Relaxed structures: amorphous SiO2/HfO2 with an oxide layer of 75% Be and 25% La

Each slab has the added oxide between SiO2 below and HfO2 above. Learned potentials melted, quenched and relaxed it. DFT then relaxed only its middle, for up to 12 steps.

A slab (Be6Hf24La2O105Si24), relaxed in r2SCAN:
161
Lattice="10.5 0 0 0 10.5 0 0 0 28" pbc="T T F"
O 3.771 7.743 5.332
O 9.585 5.311 5.436
O 9.933 0.17 5.61
O 9.465 2.635 5.559
O 1.26 6.575 5.609
O 5.697 9.625 5.613
O 1.648 9.165 5.71
O 7.476 1.032 5.973
Si 2.315 7.725 6.029
O 9.752 8.157 5.989
O 6.062 6.858 6.103
Si 5.131 8.196 6.119
Si 10.224 6.617 6.174
Si 9.016 1.282 6.327
O 4.958 1.707 6.309
Si 0.182 9.459 6.326
Si 6.038 0.501 6.436
Si 9.757 3.975 6.364
O 5.662 4.224 6.678
O 0.708 3.971 7.081
Si 4.71 3.021 7.247
O 3.136 3.356 7.276
Si 5.891 5.716 7.277
O 8.655 4.036 7.553
O 2.402 7.455 7.639
O 9.818 6.382 7.745
O 4.741 8.423 7.69
O 9.345 1.273 7.947
O 0.458 9.829 7.902
O 6.136 0.165 7.995
Si 1.774 3.389 8.146
O 4.539 5.926 8.169
O 7.151 5.95 8.266
Si 8.667 5.42 8.386
Si 3.788 7.325 8.445
O 1.317 1.88 8.577
Si 0.189 0.711 8.736
O 5.104 2.772 8.792
Si 5.767 1.249 9.272
O 2.08 4.373 9.392
O 8.883 5.227 9.965
O 3.651 7.542 10.038
O 7.079 1.462 10.122
O 10.328 0.32 10.251
O 4.59 0.663 10.298
O 9.449 8.307 10.67
O 1.534 8.976 10.678
Be 7.992 8.047 10.762
O 6.886 9.055 10.814
Si 1.992 4.83 10.93
O 1.496 6.368 11.016
Be 8.191 1.467 11.09
Si 2.416 7.709 11.078
Si 0.014 9.408 11.057
O 9.266 2.513 11.184
Si 8.047 5.182 11.323
O 6.738 4.281 11.499
O 1.044 3.763 11.643
O 7.508 6.718 11.632
O 3.366 4.824 11.818
Si 4.535 0.882 11.909
O 5.107 2.359 12.227
Si 10.112 3.36 12.177
Si 6.959 9.776 12.224
O 8.164 0.388 12.31
O 9.216 4.784 12.414
O 2.928 7.962 12.612
O 3.108 0.706 12.688
O 0.022 9.749 12.68
O 5.536 10.356 12.687
Si 6.117 3.46 12.784
Si 6.91 7.141 13.182
Be 9.34 0.085 13.302
O 7.479 8.655 13.338
Si 3.508 4.513 13.435
Be 3.852 7.066 13.444
O 5.343 7.18 13.475
Be 2.608 1.795 13.679
O 10.206 2.927 13.736
O 7.299 3.047 13.744
O 5.135 4.446 13.663
O 2.783 3.236 13.944
O 7.515 5.986 14.106
O 3.089 5.902 14.243
La 1.769 9.371 14.326
Hf 8.717 4.345 14.489
O 9.584 0.621 14.691
O 1.72 1.137 14.771
Be 0.201 1.822 14.803
O 10.192 5.425 15.21
La 5.767 5.998 16.149
O 3.723 10.035 16.129
O 0.073 2.365 16.327
O 7.888 4.609 16.295
O 3.795 7.487 16.287
O 0.63 7.627 16.346
O 7.395 10.009 16.406
O 7.458 2 16.519
Hf 2.203 6.211 16.463
O 4.125 2.057 16.552
O 7.753 7.246 16.609
O 0.617 10.238 16.592
Hf 9.114 0.676 16.694
Hf 2.37 0.846 16.835
Hf 5.791 0.781 16.788
O 3.581 4.817 16.836
Hf 9.42 6.056 16.947
O 0.948 5.118 17.505
Hf 4.191 3.399 18.029
Hf 7.537 3.392 18.004
O 5.874 4.505 18.004
Hf 3.964 8.605 17.983
Hf 7.444 8.634 17.987
Hf 0.538 8.778 18.048
Hf 0.323 3.362 18.085
O 5.571 9.855 18.09
O 9.214 9.784 18.171
O 2.219 2.38 18.423
O 9.182 4.566 18.373
O 2.287 7.275 18.378
O 5.693 7.374 18.408
O 2.347 9.959 18.401
O 5.806 1.988 18.491
O 9.227 1.977 18.479
O 9.44 7.353 18.543
O 0.512 3.195 20.142
O 4.018 3.194 20.136
O 7.516 3.195 20.139
O 0.517 8.446 20.152
O 4.019 8.447 20.152
O 7.521 8.449 20.154
O 0.517 0.668 20.34
O 4.017 0.667 20.339
O 7.517 0.668 20.347
O 0.519 5.92 20.34
O 4.018 5.92 20.335
O 7.518 5.922 20.341
Hf 2.267 1.784 20.622
Hf 5.767 1.783 20.624
Hf 9.266 1.786 20.628
Hf 2.269 7.037 20.633
Hf 5.768 7.038 20.632
Hf 9.268 7.038 20.634
Hf 0.517 4.448 21.726
Hf 4.017 4.447 21.721
Hf 7.515 4.447 21.724
Hf 0.517 9.702 21.735
Hf 4.016 9.701 21.736
Hf 7.517 9.7 21.739
O 2.268 3.155 22.092
O 5.766 3.153 22.093
O 9.264 3.155 22.099
O 2.267 8.408 22.106
O 5.769 8.405 22.108
O 9.27 8.407 22.11
O 5.764 0.348 22.16
O 2.267 0.351 22.157
O 9.268 0.35 22.161
O 2.269 5.596 22.154
O 5.765 5.594 22.154
O 9.267 5.595 22.154

A slab (Be6Hf24La2O105Si24), relaxed in r2SCAN:
161
Lattice="10.5 0 0 0 10.5 0 0 0 28" pbc="T T F"
O 0.125 0.099 5.166
O 0.422 7.996 5.223
O 2.744 9.601 5.372
O 8.546 9.056 5.469
O 8.246 1.367 5.59
Si 1.164 9.407 5.631
O 8.871 6.288 5.733
O 7.656 3.997 5.774
Si 9.131 0.048 5.872
Si 9.46 7.758 5.953
O 4.395 0.877 6.322
O 6.388 6.367 6.309
O 4.925 8.612 6.387
Si 7.702 5.45 6.509
Si 7.792 2.586 6.58
Si 3.871 9.848 6.557
O 3.899 6.18 7.03
O 3.931 3.467 7.134
Si 5.206 7.167 7.07
O 6.352 2.299 7.233
O 1.158 9.436 7.243
Si 4.771 2.083 7.365
O 9.299 10.493 7.502
O 9.624 7.905 7.589
O 8.867 2.793 7.791
Si 3.706 4.853 7.965
Si 10.282 9.322 8.049
O 7.91 5.144 8.114
O 3.472 9.816 8.145
O 5.641 7.363 8.635
O 2.251 5.004 8.664
O 4.45 1.598 8.879
Si 8.786 3.986 8.902
O 10.318 4.451 9.238
O 4.755 4.68 9.201
Si 3.796 0.233 9.416
O 0.023 9.628 9.594
Si 1.288 4.535 9.878
O 2.405 0.28 10.229
Si 6.033 7.498 10.201
O 8.101 3.594 10.258
O 7.12 8.721 10.274
O 4.971 10.123 10.311
O 7.291 1.01 10.383
O 1.886 8.136 10.567
Si 1.303 9.643 10.568
O 1.782 3.185 10.719
Si 5.191 4.715 10.738
O 6.352 5.955 10.744
Be 7.28 2.474 10.849
Si 6.55 10.196 10.759
O 1.441 5.635 11.042
O 5.787 3.312 11.337
O 5.021 7.873 11.486
Si 1.313 7.092 11.686
O 10.176 7.239 11.838
O 4.131 5.165 11.858
O 0.733 9.876 12.047
O 10.244 3.32 12.169
Si 1.345 3.049 12.299
O 6.242 10.069 12.404
O 7.691 2.559 12.586
Si 4.907 9.071 12.652
Be 6.228 3.06 12.818
Si 8.885 3.598 12.906
O 3.464 9.6 12.934
O 8.533 5.241 12.985
O 1.519 1.63 13.111
Be 3.228 4.992 13.133
Si 9.219 6.946 13.073
O 2.064 7.337 13.084
O 7.943 7.906 13.124
O 2.02 4.076 13.326
Si 0.728 0.225 13.404
La 5.995 6.225 13.355
Be 2.343 8.78 13.604
O 9.691 0.582 13.693
Be 7.058 9.043 13.845
O 5.564 8.405 13.989
O 5.957 3.632 14.178
O 4.049 5.286 14.428
O 9.965 6.713 14.461
O 9.099 3.276 14.555
O 1.414 9.771 14.551
Hf 8.575 1.203 15.139
O 7.381 10.062 15.051
Si 4.762 4.05 15.247
Hf 8.979 5.207 15.337
O 7.231 6.158 15.266
O 3.848 2.802 15.594
La 1.635 2.967 16.045
O 10.047 0.828 16.367
O 5.375 4.715 16.623
O 0.096 4.98 16.552
O 2.441 0.944 16.907
O 0.208 8.036 16.89
O 5.552 8.026 16.931
O 2.723 8.122 16.852
O 7.515 1.331 17.024
O 2.691 4.842 16.969
O 8.037 8.016 17.002
Hf 1.379 9.735 16.996
O 8.085 4.649 17.065
Hf 6.81 9.632 17.062
Hf 6.696 6.321 17.285
Hf 1.466 6.441 17.305
Be 6.779 2.4 18.003
O 5.159 10.153 18.118
O 10.441 2.803 18.23
O 5.286 2.63 18.264
Hf 3.794 1.151 18.417
Hf 9.309 1.158 18.387
Hf 4.108 4.486 18.36
Hf 4.081 8.124 18.371
Hf 9.463 4.548 18.491
Hf 9.398 8.095 18.461
O 0.011 9.97 18.521
O 5.177 6.248 18.658
O 0.038 6.306 18.754
O 7.952 9.861 18.801
O 7.941 2.829 18.95
O 2.802 2.905 18.893
O 7.983 6.38 18.933
O 2.702 6.504 18.909
O 2.701 9.787 18.854
O 3.887 1.113 20.539
O 3.887 4.62 20.544
O 3.887 8.113 20.541
O 9.139 1.114 20.55
O 9.139 4.617 20.552
O 9.14 8.111 20.551
O 1.36 1.113 20.737
O 6.612 1.114 20.741
O 1.358 4.617 20.731
O 6.613 4.615 20.741
O 1.357 8.11 20.737
O 6.611 8.114 20.743
Hf 2.476 2.866 21.019
Hf 7.729 2.864 21.031
Hf 2.478 6.364 21.023
Hf 7.729 6.366 21.035
Hf 2.475 9.862 21.021
Hf 7.727 9.864 21.033
Hf 5.138 1.113 22.125
Hf 10.395 1.112 22.132
Hf 5.141 4.614 22.128
Hf 10.395 4.613 22.132
Hf 5.137 8.114 22.129
Hf 10.393 8.111 22.135
O 1.042 2.866 22.548
O 3.845 2.865 22.493
O 9.099 2.864 22.506
O 3.843 6.373 22.502
O 9.097 6.37 22.511
O 3.844 9.865 22.494
O 9.1 9.866 22.504
O 6.286 2.864 22.552
O 1.042 6.359 22.555
O 6.285 6.362 22.556
O 1.043 9.861 22.554
O 6.286 9.864 22.557

A slab (Be6Hf24La2O105Si24), relaxed in r2SCAN:
161
Lattice="10.5 0 0 0 10.5 0 0 0 28" pbc="T T F"
O 7.008 1.477 5.171
O 7.602 4.289 5.204
O 7.91 9.407 5.256
O 3.692 1.853 5.371
O 8.846 6.849 5.429
O 3.615 4.779 5.472
O 2.352 7.379 5.547
O 5.194 10.15 5.575
O 0.074 8.82 5.779
Si 6.789 10.482 5.815
Si 7.038 2.917 5.941
O 2.514 9.981 5.873
Si 9.007 8.393 5.982
Si 3.836 0.393 6.125
Si 3.943 3.288 6.126
Si 7.943 5.652 6.076
Si 2.973 6.073 6.294
Si 1.629 8.667 6.267
O 6.534 6.389 6.388
O 5.534 3.272 6.481
O 1.665 5.462 7.045
O 8.116 2.613 7.107
O 4.109 6.675 7.3
O 2.869 3.189 7.355
O 8.678 5.124 7.44
O 6.96 10.434 7.436
O 8.649 8.45 7.58
O 3.984 0.674 7.73
O 0.127 3.354 7.659
Si 5.672 6.67 7.72
Si 1.584 4.051 7.823
O 1.655 8.47 7.894
Si 9.042 3.619 7.955
O 6.181 8.06 8.415
Si 7.398 9.168 8.356
O 5.913 5.393 8.688
O 1.995 0.273 9.299
Si 3.592 0.612 9.252
Si 1.397 9.262 9.297
O 1.75 4.204 9.409
O 8.684 3.481 9.51
O 10.366 9.222 9.708
O 7.793 9.489 9.875
O 4.085 1.961 9.973
O 4.303 9.864 10.04
O 9.321 1.064 10.232
O 3.789 5.675 10.205
O 6.771 1.744 10.317
Si 5.39 5.424 10.259
Si 8.319 2.304 10.548
Si 9.189 9.99 10.525
Si 2.37 4.99 10.673
O 2.127 8.624 10.706
Si 5.379 2.392 10.824
O 5.628 3.955 10.917
O 1.33 6.132 11.097
O 6.173 6.451 11.188
Si 3.588 9.198 11.336
Be 1.394 7.474 11.645
O 2.623 3.968 11.89
O 8.472 2.789 12.051
O 4.306 8.056 12.105
O 9.294 9.641 12.088
Be 5.629 7.355 12.223
O 5.12 1.936 12.405
O 3.297 10.447 12.384
O 0.925 7.803 13.088
Si 4.495 0.651 13.203
Be 2.578 4.397 13.296
O 5.786 10.182 13.338
O 6.449 7.686 13.641
La 7.192 2.884 13.783
O 2.809 5.94 13.803
Hf 9.73 8.735 13.782
O 6.977 5.059 13.93
Be 1.401 6.611 13.951
O 8.902 6.991 13.979
Si 7.434 6.489 14.414
Si 6.404 9.165 14.438
O 2.313 3.642 14.629
O 4.077 1.124 14.69
O 7.921 9.676 14.775
O 8.917 1.885 14.982
O 0.759 5.965 15.243
O 0.152 9.435 15.38
Be 8.084 0.688 15.652
La 0.485 2.606 15.698
Hf 2.953 5.324 15.706
O 5.434 9.009 15.713
O 6.474 1.127 15.897
O 7.251 6.702 15.98
Si 4.894 1.417 16.077
O 4.683 2.974 16.438
O 4.744 5.54 16.627
Be 6.192 6.239 16.996
O 2.321 6.992 16.956
O 8.835 0.448 17.109
O 1.297 0.815 17.069
O 1.909 4.277 17.143
Hf 0.217 6.038 17.127
O 9.666 4.317 17.228
O 4.2 0.536 17.307
Hf 10.464 9.726 17.28
O 9.641 7.738 17.399
Hf 5.291 9.19 17.683
O 6.765 5.054 17.983
Hf 5.079 4.005 18.076
O 6.209 7.461 18.106
O 6.743 2.606 18.567
O 1.495 9.289 18.641
Hf 2.512 0.668 18.655
Hf 8.324 4.131 18.734
O 6.764 9.805 18.733
Hf 7.9 0.954 18.817
Hf 8.103 7.826 18.796
Hf 2.531 7.43 18.86
Hf 1.994 4.004 19.107
O 1.109 5.969 19.067
O 1.346 2.209 19.217
O 3.844 2.73 19.18
O 3.838 5.701 19.232
O 3.931 9.172 19.184
O 8.947 6.006 19.308
O 9.228 9.499 19.28
O 9.229 2.393 19.351
O 2.778 0.682 20.941
O 8.028 0.664 20.941
O 2.779 4.176 20.934
O 8.028 4.165 20.935
O 2.778 7.684 20.938
O 8.028 7.668 20.939
O 0.058 0.675 21.137
O 5.308 0.673 21.134
O 0.057 4.172 21.136
O 5.307 4.173 21.13
O 0.055 7.677 21.138
O 5.307 7.676 21.133
Hf 4.192 2.423 21.42
Hf 9.443 2.422 21.422
Hf 4.196 5.924 21.416
Hf 9.445 5.922 21.422
Hf 4.191 9.425 21.423
Hf 9.441 9.425 21.425
Hf 1.528 0.677 22.528
Hf 6.777 0.668 22.525
Hf 1.533 4.175 22.523
Hf 6.78 4.168 22.52
Hf 1.53 7.678 22.525
Hf 6.779 7.668 22.523
O 2.826 2.431 22.896
O 5.631 2.421 22.948
O 8.072 2.416 22.893
O 0.388 5.927 22.948
O 2.829 5.928 22.889
O 5.635 5.921 22.945
O 8.077 5.912 22.894
O 2.824 9.429 22.898
O 8.072 9.413 22.899
O 0.383 2.427 22.953
O 0.381 9.43 22.954
O 5.63 9.421 22.951

A slab (Be6Hf24La2O105Si24), relaxed in r2SCAN:
161
Lattice="10.5 0 0 0 10.5 0 0 0 28" pbc="T T F"
O 0.666 5.363 5.149
O 9.705 2.914 5.231
O 2.442 7.147 5.519
O 4.953 0.424 5.59
O 10.183 0.298 5.658
O 7.594 1.298 5.669
O 0.193 8.203 5.756
O 2.316 9.972 5.756
Si 9.18 1.547 6.008
Si 10.303 4.247 5.965
O 4.221 5.457 5.997
Si 0.956 6.766 5.973
O 5.508 2.968 6.125
O 4.506 8.368 6.218
Si 0.749 9.684 6.221
Si 6.073 1.426 6.272
O 6.653 5.391 6.263
Si 3.874 9.891 6.293
O 9.153 5.271 6.424
Si 3.725 6.947 6.455
Si 5.353 4.503 6.642
O 0.578 3.699 7.286
Si 7.882 5.614 7.268
O 9.308 1.839 7.606
O 0.909 6.389 7.572
O 6.154 0.969 7.838
O 7.91 7.113 7.919
O 0.769 9.697 7.855
O 3.804 10.355 7.857
O 3.369 6.848 8.051
O 5.13 4.514 8.263
Si 10.492 2.656 8.382
O 7.689 4.542 8.489
Si 4.909 0.551 8.806
O 1.204 1.643 8.759
Si 2.011 6.292 8.758
Si 1.038 0.068 9.178
O 4.154 1.78 9.45
Si 6.311 4.697 9.352
Si 7.68 7.188 9.553
O 9.927 3.367 9.689
O 2.158 4.989 9.687
O 6.387 6.232 9.934
O 1.596 7.436 9.86
O 2.31 9.988 9.969
O 5.452 10.152 10.019
O 7.485 8.659 10.105
O 10.235 10.438 10.163
O 8.934 6.59 10.413
O 6.194 3.68 10.593
Si 2.406 8.535 10.742
Be 3.812 1.905 10.847
Si 6.728 9.837 10.914
O 7.781 0.598 10.986
O 3.583 3.511 11.149
O 3.892 8.048 11.079
Si 10.049 3.375 11.294
Si 2.361 4.622 11.267
Si 9.361 0.447 11.402
O 1.021 3.859 11.731
Si 5.16 3.46 11.803
O 8.895 4.377 11.826
O 9.829 1.912 11.903
Si 8.992 5.99 11.902
O 4.843 1.878 12.147
O 1.627 8.853 12.133
O 2.934 5.533 12.454
O 6.408 9.52 12.471
O 9.264 10.053 12.745
O 2.607 0.748 12.829
O 10.294 6.351 12.826
O 5.311 4.55 12.963
La 4.733 7.46 13.018
O 7.955 6.63 13.058
Be 3.588 1.805 13.225
Si 2.262 9.754 13.348
Be 3.675 4.717 13.666
Hf 7.391 0.365 13.839
O 6.936 2.229 14.016
O 3.528 8.995 13.988
O 3.469 3.106 14.088
Si 9.314 6.732 14.103
Be 9.955 9.703 14.125
O 1.042 9.667 14.456
O 9.686 8.159 14.739
O 3.937 5.586 14.951
O 9.023 0.108 15.148
La 6.021 3.858 15.206
O 9.077 5.614 15.229
O 6.182 10.289 15.214
O 1.44 6.801 15.257
Be 0.797 8.202 15.259
Be 3.174 2.621 15.523
O 2.847 1.183 15.765
Hf 2.342 5.527 16.335
O 3.775 3.581 16.632
O 0.9 3.772 16.719
O 7.831 3.609 16.762
O 0.781 8.902 16.821
Hf 9.529 4.835 16.997
O 7.696 8.84 16.969
Hf 9.408 10.057 17.037
Hf 6.144 10.28 17.143
Hf 2.338 10.459 17.111
O 4.22 9.497 17.153
O 0.401 0.882 17.583
O 5.697 1.7 17.627
O 0.532 6.036 17.685
O 2.874 6.795 17.788
O 8.028 0.76 17.884
O 5.779 6.789 18.077
O 8.531 6.018 18.19
Hf 7.542 2.631 18.435
Hf 0.955 2.652 18.419
O 2.74 1.402 18.479
Hf 4.187 2.856 18.468
Hf 7.529 7.599 18.525
Hf 0.867 7.745 18.512
Hf 4.29 7.974 18.511
O 9.531 3.444 18.812
O 9.57 8.809 18.876
O 5.953 3.79 19.037
O 2.487 3.914 19.029
O 2.411 9.071 19.005
O 6.015 9.213 19.028
O 0.731 2.614 20.642
O 4.234 2.612 20.637
O 7.733 2.616 20.637
O 0.74 7.865 20.624
O 4.234 7.863 20.635
O 7.733 7.865 20.628
O 0.739 5.139 20.826
O 4.237 5.139 20.827
O 7.737 5.143 20.825
O 0.738 10.394 20.821
O 4.239 10.39 20.833
O 7.735 10.393 20.828
Hf 2.488 4.024 21.12
Hf 5.987 4.026 21.116
Hf 9.486 4.028 21.121
Hf 2.486 9.276 21.112
Hf 5.987 9.277 21.118
Hf 9.487 9.28 21.106
Hf 0.736 1.359 22.222
Hf 4.238 1.362 22.222
Hf 7.737 1.364 22.22
Hf 0.74 6.616 22.21
Hf 4.238 6.61 22.217
Hf 7.738 6.615 22.213
O 2.483 0.214 22.641
O 5.989 0.214 22.649
O 9.489 0.216 22.638
O 2.486 2.656 22.596
O 5.985 2.657 22.591
O 9.48 2.66 22.598
O 2.489 5.466 22.642
O 5.988 5.464 22.641
O 9.489 5.471 22.64
O 2.481 7.908 22.587
O 5.99 7.905 22.59
O 9.488 7.911 22.577

A slab (Be6Hf24La2O105Si24), relaxed in r2SCAN:
161
Lattice="10.5 0 0 0 10.5 0 0 0 28" pbc="T T F"
O 9.567 7.525 5.076
O 6.724 8.22 5.055
O 1.742 6.793 5.532
O 4.538 7.1 5.576
Si 8.147 7.855 5.844
Si 5.357 8.448 5.993
Si 0.199 6.823 6.054
O 7.968 3.675 6.225
O 10.166 5.298 6.304
Si 3.17 6.574 6.304
O 4.016 9.436 6.335
O 6.979 1.038 6.517
O 5.403 3.307 6.505
O 3.407 5.007 6.556
O 8.493 9.266 6.626
O 7.877 6.436 6.689
Si 6.842 2.643 6.853
Si 8.683 5.002 6.91
Si 7.304 10.127 7.338
O 6.141 8.973 7.35
Si 4.506 4.257 7.471
O 0.11 7.643 7.456
O 3.148 7.397 7.709
Si 3.329 9.028 7.784
O 1.824 9.548 8.033
O 5.345 5.358 8.385
O 6.963 2.756 8.462
O 3.683 3.305 8.482
O 8.854 4.557 8.483
Si 0.592 8.653 8.62
O 7.638 0.006 8.864
O 9.391 1.949 9.11
O 4.172 9.455 9.099
O 10.077 9.801 9.103
Si 8.349 3.177 9.189
Si 9.019 0.407 9.616
Si 5.177 5.808 9.933
O 5.487 7.383 9.881
O 0.861 7.883 10.024
Si 3.468 3.553 10.09
O 1.896 3.14 10.275
O 3.736 5.177 10.342
Si 4.84 8.75 10.374
O 8.006 3.376 10.75
O 6.258 5.301 11.025
O 8.781 0.488 11.186
O 4.291 2.766 11.218
O 5.643 9.894 11.265
Si 0.413 7.913 11.579
Si 1.297 2.757 11.702
O 3.898 8.357 11.687
O 10.385 3.572 11.803
Si 7.28 4.374 11.806
O 0.495 6.314 11.946
O 0.936 1.185 11.984
O 9.398 8.312 12.052
O 8.527 5.269 12.427
O 1.31 9.032 12.403
O 3.345 0.268 12.468
Si 10.135 5.062 12.494
Si 4.54 9.662 12.477
Be 3.853 2.646 12.683
Si 1.772 0.033 12.838
La 8.651 1.764 12.926
O 2.307 3.211 12.896
O 6.781 3.34 12.922
Si 9.133 8.666 13.631
O 5.162 9.506 13.933
O 0.213 4.713 13.952
O 7.584 8.626 14.025
O 9.565 10.218 13.955
O 4.466 2.324 14.077
Be 1.857 4.157 14.142
O 2.455 5.668 14.185
Be 5.909 3.164 14.303
O 1.714 0.411 14.418
O 10.045 7.669 14.519
O 5.484 4.607 14.836
O 5.771 7.033 14.777
Si 6.187 8.614 14.856
O 9.753 2.258 15.246
Be 6.513 5.719 15.156
Hf 0.717 6.238 15.253
O 6.972 2.521 15.417
Hf 3.92 6.087 15.474
O 1.966 3.488 15.581
Hf 0.003 0.366 15.665
Hf 3.281 1.927 15.698
O 3.662 8.024 15.891
Be 8.35 2.138 16.066
O 7.392 5.434 16.332
O 6.231 9.217 16.346
O 10.117 5.19 16.439
O 2.106 6.109 16.701
O 8.73 0.653 16.832
O 1.363 1.444 16.82
O 0.418 9.286 16.818
O 3.99 0.345 16.898
O 4.556 2.727 16.971
Hf 6.345 3.781 17.011
Hf 0.096 3.334 17.127
O 4.787 5.305 17.087
O 8.539 3.142 17.394
Hf 4.26 8.89 17.5
O 8.51 8.399 17.775
Be 7.016 8.982 17.868
Si 10.043 8.791 18.089
La 8.621 5.983 18.238
O 5.899 7.858 18.335
Hf 4.694 1.343 18.642
O 6.521 2.273 18.578
O 3.313 7.473 18.638
Hf 8.318 1.302 18.695
Hf 1.75 6.103 18.698
O 0.172 7.42 18.65
Hf 1.567 0.875 18.792
O 10.36 2.04 18.789
Hf 4.943 6.16 18.841
O 0.194 4.672 18.859
O 2.977 2.181 19.029
O 6.614 4.906 19.034
O 6.867 10.219 18.952
O 3.316 10.088 19.139
O 10.241 9.994 19.179
O 3.286 4.932 19.271
O 1.517 0.758 20.839
O 5.029 0.759 20.836
O 8.522 0.765 20.836
O 1.526 6.008 20.831
O 5.021 6.01 20.833
O 8.521 6.013 20.831
O 1.523 3.478 21.027
O 5.022 3.48 21.023
O 8.522 3.485 21.031
O 1.52 8.73 21.028
O 5.021 8.732 21.033
O 8.521 8.735 21.027
Hf 3.272 4.596 21.314
Hf 6.771 4.599 21.313
Hf 10.273 4.597 21.314
Hf 3.271 9.845 21.319
Hf 6.771 9.851 21.321
Hf 10.271 9.85 21.32
Hf 1.521 2.011 22.422
Hf 5.023 2.013 22.418
Hf 8.522 2.012 22.422
Hf 1.52 7.258 22.417
Hf 5.021 7.259 22.42
Hf 8.52 7.263 22.416
O 3.274 0.716 22.788
O 6.776 0.718 22.796
O 10.269 0.717 22.797
O 3.272 3.158 22.844
O 6.769 3.161 22.843
O 10.273 3.16 22.845
O 3.272 5.964 22.789
O 6.77 5.967 22.788
O 10.274 5.966 22.785
O 3.268 8.406 22.847
O 6.771 8.409 22.846
O 10.269 8.408 22.844

A slab (Be6Hf24La2O105Si24), relaxed in r2SCAN:
161
Lattice="10.5 0 0 0 10.5 0 0 0 28" pbc="T T F"
O 8.241 4.316 5.137
O 5.349 4.508 5.27
O 0.232 5.026 5.256
O 10.277 2.437 5.659
O 2.716 5.594 5.67
O 0.695 7.567 5.727
Si 9.689 3.949 5.843
O 0.072 10.287 5.905
Si 6.854 4.629 5.952
O 8.18 1.117 6.099
Si 1.188 6.043 6.074
O 2.595 9.152 6.086
Si 3.985 4.705 6.195
O 5.634 1.477 6.319
O 3.477 3.138 6.434
Si 0.996 9.025 6.393
Si 9.772 1.103 6.457
O 6.851 6.189 6.462
O 5.046 8.304 6.898
Si 7.044 1.832 7.014
Si 4.295 1.884 7.131
O 6.988 3.467 7.103
Si 3.743 9.258 7.235
O 3.729 0.395 7.448
O 4.532 5.652 7.446
Si 5.669 6.847 7.401
O 9.613 4.097 7.47
O 0.929 5.877 7.685
O 0.747 9.041 8.004
O 9.845 1.242 8.108
O 7.288 1.22 8.51
O 4.702 2.615 8.515
Si 10.188 5.199 8.508
O 3.22 8.6 8.628
O 8.946 6.193 8.793
O 6.398 7.083 8.826
Si 1.716 8.509 9.204
Si 8.732 1.287 9.312
O 2.912 4.426 9.51
Si 7.693 6.67 9.737
Si 3.735 3.033 9.783
O 0.403 4.707 9.848
O 1.734 7.043 9.937
O 2.78 1.733 10.06
O 1.424 9.697 10.23
O 8.675 2.592 10.332
Si 1.832 5.392 10.292
O 9.164 0.116 10.363
O 7.766 7.967 10.752
Si 2.213 0.472 10.935
O 7.607 5.479 10.856
O 4.667 3.383 11.039
O 0.898 1.084 11.695
O 3.323 10.14 11.7
Si 9.987 0.289 11.775
Si 8.223 2.578 11.908
O 2.111 5.396 11.866
O 6.694 2.165 12.097
O 10.07 5.783 12.14
Si 8.54 5.484 12.223
Si 7.16 8.034 12.263
Si 5.249 2.82 12.422
O 10.108 9.382 12.547
O 5.582 7.786 12.623
La 3.235 8.143 12.609
O 9.052 1.359 12.665
O 8.393 3.948 12.753
Be 0.852 5.301 12.781
O 4.378 1.613 12.967
O 7.25 9.476 12.987
O 7.899 6.763 13.135
O 5.292 3.988 13.539
O 1.117 7.466 13.731
Be 5.843 9.015 13.831
Si 0.235 8.83 13.999
O 4.475 9.708 14.111
O 1.058 4.816 14.282
Si 4.373 0.821 14.384
O 1.242 9.945 14.493
O 3.469 6.262 14.63
Be 1.594 6.244 14.68
La 8.113 0.299 14.887
O 9.358 8.621 14.875
Be 1.228 3.517 15.146
O 3.111 1.32 15.175
O 5.786 1.257 15.212
O 0.639 2.1 15.21
Hf 4.91 4.913 15.184
Be 1.657 0.735 15.321
O 6.513 8.752 15.259
O 6.608 5.722 15.448
Hf 7.884 7.242 15.533
Be 3.069 7.008 15.915
O 1.608 6.724 16.204
O 1.712 3.846 16.698
O 9.299 0.718 16.818
O 4.572 3.648 16.772
O 9.337 6.602 16.798
O 4.114 7.424 16.886
O 1.497 0.398 17.007
O 9.643 3.812 17.131
Hf 5.489 8.927 17.238
O 4.244 0.066 17.276
Hf 5.469 1.76 17.27
Hf 0.413 2.074 17.266
Hf 0.468 5.412 17.299
O 7.189 7.822 17.394
O 6.767 -0.001 17.583
O 7.149 2.398 18.102
Hf 3.232 3.843 18.545
Hf 2.715 0.256 18.568
Hf 8.488 0.295 18.574
O 1.958 5.551 18.648
Hf 8.357 3.83 18.691
O 7.308 5.446 18.741
Hf 8.487 7.04 18.677
Hf 3.184 7.221 18.748
O 1.879 2.213 18.766
O 2.115 8.875 18.826
O 4.439 2.062 19.002
O 9.289 9.001 19.025
O 9.662 1.942 19.1
O 4.392 5.429 19.141
O 9.887 5.516 19.112
O 4.819 8.648 19.105
O 3.332 0.211 20.755
O 8.582 0.214 20.758
O 3.334 3.717 20.757
O 8.583 3.711 20.757
O 3.333 7.213 20.756
O 8.582 7.215 20.756
O 0.609 0.211 20.953
O 5.862 0.213 20.953
O 0.613 3.712 20.953
O 5.861 3.712 20.955
O 0.611 7.208 20.953
O 5.861 7.214 20.952
Hf 4.75 1.962 21.238
Hf 9.998 1.962 21.239
Hf 4.748 5.463 21.24
Hf 9.998 5.46 21.24
Hf 4.748 8.964 21.239
Hf 9.997 8.96 21.239
Hf 2.084 0.21 22.34
Hf 7.336 0.212 22.344
Hf 2.086 3.712 22.343
Hf 7.335 3.712 22.344
Hf 2.085 7.209 22.343
Hf 7.334 7.213 22.342
O 3.382 1.964 22.708
O 8.632 1.965 22.715
O 3.381 5.465 22.715
O 8.629 5.463 22.712
O 3.382 8.962 22.714
O 8.633 8.963 22.715
O 0.94 1.962 22.766
O 6.19 1.962 22.768
O 0.939 5.46 22.77
O 6.188 5.464 22.767
O 0.941 8.96 22.763
O 6.191 8.965 22.766
